Relaxed structures: F-43m AlAs(100) on P41212 SiO2(001)

8 cells of AlAs(100) on 5 of SiO2(001), with [001] along [120]; the film is strained by −2.3% and −2.3% in the plane and +2.2% along its normal. The learned potential PET-MAD placed the film on the substrate, for up to three pairs of terminations. DFT then relaxed up to 6 Å on each side of the interface, with the rest of the substrate held and the rest of the film rigid, and the same atoms of each slab alone.

The interface (Al56As56O110Si55), relaxed in r2SCAN+rVV10:
277
Lattice="4.9536 9.9073 0 -9.9073 4.9536 0 0 0 53.76" pbc="T T F"
O -1.911 1.301 7.12
O -6.865 6.255 7.12
O -1.911 6.255 7.12
O 3.043 6.255 7.12
O -1.911 11.208 7.12
Si -8.001 5.896 8.046
Si -3.047 5.896 8.046
Si 1.906 5.896 8.046
Si -3.047 10.85 8.046
Si 1.906 10.85 8.046
O -8.646 4.457 8.345
O -3.693 4.457 8.345
O 1.261 4.457 8.345
O -3.693 9.41 8.345
O 1.261 9.41 8.345
O -3.732 1.936 9.117
O -8.686 6.889 9.117
O -3.732 6.889 9.117
O 1.221 6.889 9.117
O -3.732 11.843 9.117
Si -3.45 3.454 9.592
Si 1.504 3.454 9.592
Si -3.45 8.407 9.592
Si 1.504 8.407 9.592
Si -3.45 13.361 9.592
O -6.868 3.633 10.065
O -1.915 3.633 10.065
O -6.868 8.587 10.065
O -1.915 8.587 10.065
O 3.039 8.587 10.065
O -4.394 3.786 10.853
O 0.56 3.786 10.853
O -4.394 8.74 10.853
O 0.56 8.74 10.853
O -4.394 13.693 10.853
Si -5.921 3.989 11.32
Si -0.968 3.989 11.32
Si -5.922 8.943 11.32
Si -0.968 8.943 11.32
Si 3.986 8.942 11.32
O -6.139 5.525 11.764
O -1.185 5.525 11.764
O -6.139 10.479 11.764
O -1.185 10.478 11.764
O 3.769 10.479 11.764
O -1.302 3.046 12.585
O -6.256 7.999 12.585
O -1.303 7.999 12.585
O 3.651 7.999 12.585
O -1.303 12.953 12.585
Si -1.513 1.512 13.035
Si -6.466 6.466 13.035
Si -1.513 6.466 13.035
Si -6.466 11.42 13.035
Si -1.513 11.42 13.035
O -7.999 6.256 13.485
O -3.046 6.256 13.485
O 1.908 6.256 13.485
O -3.046 11.21 13.485
O 1.908 11.21 13.485
O -0.569 1.174 14.299
O -5.523 6.128 14.299
O -0.569 6.128 14.299
O -5.523 11.082 14.299
O -0.569 11.082 14.299
Si -8.943 5.918 14.748
Si -3.989 5.918 14.748
Si 0.964 5.918 14.748
Si -3.989 10.872 14.748
Si 0.964 10.872 14.748
O -8.733 4.385 15.198
O -3.779 4.385 15.198
O 1.174 4.385 15.198
O -3.779 9.338 15.198
O 1.174 9.338 15.198
O -3.651 1.908 16.012
O -8.605 6.862 16.012
O -3.651 6.862 16.012
O 1.302 6.862 16.012
O -3.651 11.815 16.012
Si -3.441 3.441 16.462
Si 1.512 3.441 16.462
Si -3.441 8.395 16.462
Si 1.513 8.395 16.462
Si -3.441 13.348 16.462
O -6.862 3.651 16.912
O -1.908 3.651 16.912
O -6.862 8.605 16.912
O -1.908 8.605 16.912
O 3.046 8.605 16.912
O -4.385 3.779 17.726
O 0.569 3.779 17.726
O -4.385 8.733 17.726
O 0.569 8.733 17.726
O -4.385 13.687 17.726
Si -5.918 3.989 18.176
Si -0.964 3.989 18.176
Si -5.918 8.943 18.176
Si -0.964 8.943 18.176
Si 3.989 8.943 18.176
O -6.128 5.523 18.626
O -1.174 5.523 18.626
O -6.128 10.476 18.626
O -1.174 10.476 18.626
O 3.779 10.476 18.626
O -1.302 3.046 19.44
O -6.256 7.999 19.44
O -1.303 7.999 19.44
O 3.651 7.999 19.44
O -1.303 12.953 19.44
Si -1.513 1.512 19.89
Si -6.466 6.466 19.89
Si -1.513 6.466 19.89
Si -6.466 11.42 19.89
Si -1.513 11.42 19.89
O 1.868 6.216 20.1
O -3.092 11.443 20.249
O -7.989 6.25 20.338
O -2.994 6.098 20.438
O 1.947 11.174 20.547
O -0.502 6.155 21.142
O -0.623 10.809 21.069
O -0.538 1.306 21.164
O -5.491 6.198 21.164
O -5.56 11.081 21.172
Si 1.059 5.877 21.441
Si -3.982 10.96 21.491
Si -8.93 6.003 21.617
Si -3.985 5.98 21.722
O -3.562 9.422 21.703
Si 0.857 10.824 21.72
O 1.371 4.351 21.874
O -8.862 4.437 22.009
O 1.192 9.401 22.424
O -3.992 4.569 22.507
O 1.733 6.816 22.567
O -3.493 7.064 22.821
O -3.705 11.856 22.821
O -8.472 6.921 22.881
O 0.615 11.912 22.882
Si -3.362 8.642 23.098
Si 1.428 3.55 23.279
Si -3.627 13.403 23.266
Si 1.383 8.13 23.411
Si -3.901 3.374 23.588
O -7.119 3.876 23.833
O -1.974 9.119 23.757
O -2.366 3.084 23.939
O -4.583 9.127 24.01
O 0.114 3.954 24.101
O 0.078 7.682 24.246
O -7.187 8.916 24.176
O 2.623 8.415 24.423
O -4.674 13.728 24.468
O -4.854 3.644 24.94
Si -1.13 3.337 24.952
Si -1.011 8.642 24.985
Si -5.809 9.075 25.012
Si -6.464 3.639 25.293
Si 3.947 8.302 25.312
O -0.63 1.939 25.562
O -2.114 12.243 25.998
O -5.638 7.883 26.062
O -1.954 7.977 26.121
As -1.899 4.965 26.323
As 0.164 10.157 26.316
As -5.499 11.146 26.259
O 3.82 9.421 26.586
Al 0.019 0.997 26.807
As -7.504 5.352 26.823
Al -3.13 11.737 27.313
Al 2.136 9.506 27.478
Al -5.803 7.092 27.585
Al -1.239 8.523 27.629
Al -3.303 3.68 27.75
Al 0.074 4.858 27.767
Al 2.582 5.697 27.847
As -3.221 13.777 28.75
As 0.211 2.592 28.854
As -4.606 5.374 28.912
As 1.608 11.473 28.948
As -2.369 10.166 28.992
As 2.666 7.789 29.117
As -6.08 8.943 29.113
As -0.856 6.65 29.169
Al -0.393 10.891 30.313
Al -5.277 13.436 30.327
Al -6.424 4.596 30.379
Al -1.568 2.218 30.467
Al -2.791 6.01 30.45
Al -7.908 8.191 30.45
Al -4.187 9.613 30.484
Al 0.906 7.208 30.66
As -4.699 11.565 31.843
As -2.22 4.097 31.876
As 1.51 5.2 31.899
As -7.148 6.407 31.884
As -3.474 7.802 31.924
As 0.232 9.124 31.926
As 3.996 10.252 31.883
As -0.95 12.68 31.869
Al -4.071 3.436 33.335
Al -0.356 4.675 33.335
Al -9.025 5.913 33.335
Al -5.31 7.151 33.335
Al -1.594 8.39 33.335
Al 2.121 9.628 33.335
Al -6.548 10.867 33.335
Al -2.833 12.105 33.335
As 0.263 2.817 34.783
As -4.69 5.294 34.783
As -0.975 6.532 34.783
As 2.74 7.771 34.783
As -5.929 9.009 34.783
As -2.214 10.247 34.783
As 1.502 11.486 34.783
As -3.452 13.963 34.783
Al -1.594 2.198 36.231
Al -6.548 4.675 36.231
Al -2.833 5.913 36.231
Al 0.882 7.151 36.231
Al -7.786 8.39 36.231
Al -4.071 9.628 36.231
Al -0.356 10.867 36.231
Al -5.31 13.343 36.231
As -2.214 4.055 37.679
As 1.502 5.294 37.679
As -7.167 6.532 37.679
As -3.452 7.771 37.679
As 0.263 9.009 37.679
As 3.979 10.247 37.679
As -4.69 11.486 37.679
As -0.975 12.724 37.679
Al -4.071 3.436 39.128
Al -0.356 4.675 39.128
Al -9.025 5.913 39.128
Al -5.31 7.151 39.128
Al -1.594 8.39 39.128
Al 2.121 9.628 39.128
Al -6.548 10.867 39.128
Al -2.833 12.105 39.128
As 0.263 2.817 40.576
As -4.69 5.294 40.576
As -0.975 6.532 40.576
As 2.74 7.771 40.576
As -5.929 9.009 40.576
As -2.214 10.247 40.576
As 1.502 11.486 40.576
As -3.452 13.963 40.576
Al -1.575 2.208 42.018
Al -6.528 4.685 42.018
Al -2.855 5.91 42.019
Al 0.902 7.161 42.018
Al -7.808 8.387 42.019
Al -4.051 9.638 42.018
Al -0.378 10.864 42.019
Al -5.331 13.341 42.019
As -2.211 4.058 43.475
As 1.497 5.297 43.477
As -7.164 6.535 43.475
As -3.457 7.774 43.477
As 0.266 9.011 43.475
As 3.974 10.251 43.477
As -4.688 11.488 43.475
As -0.98 12.728 43.477
Al -3.918 2.975 44.834
Al -0.515 5.149 44.842
Al -8.872 5.452 44.834
Al -5.469 7.626 44.842
Al -1.442 7.929 44.834
Al 1.962 10.103 44.842
Al -6.395 10.406 44.834
Al -2.992 12.58 44.842
As -0.975 6.544 46.645
As -5.928 9.02 46.645
As 1.502 11.497 46.645
As -3.451 13.974 46.645
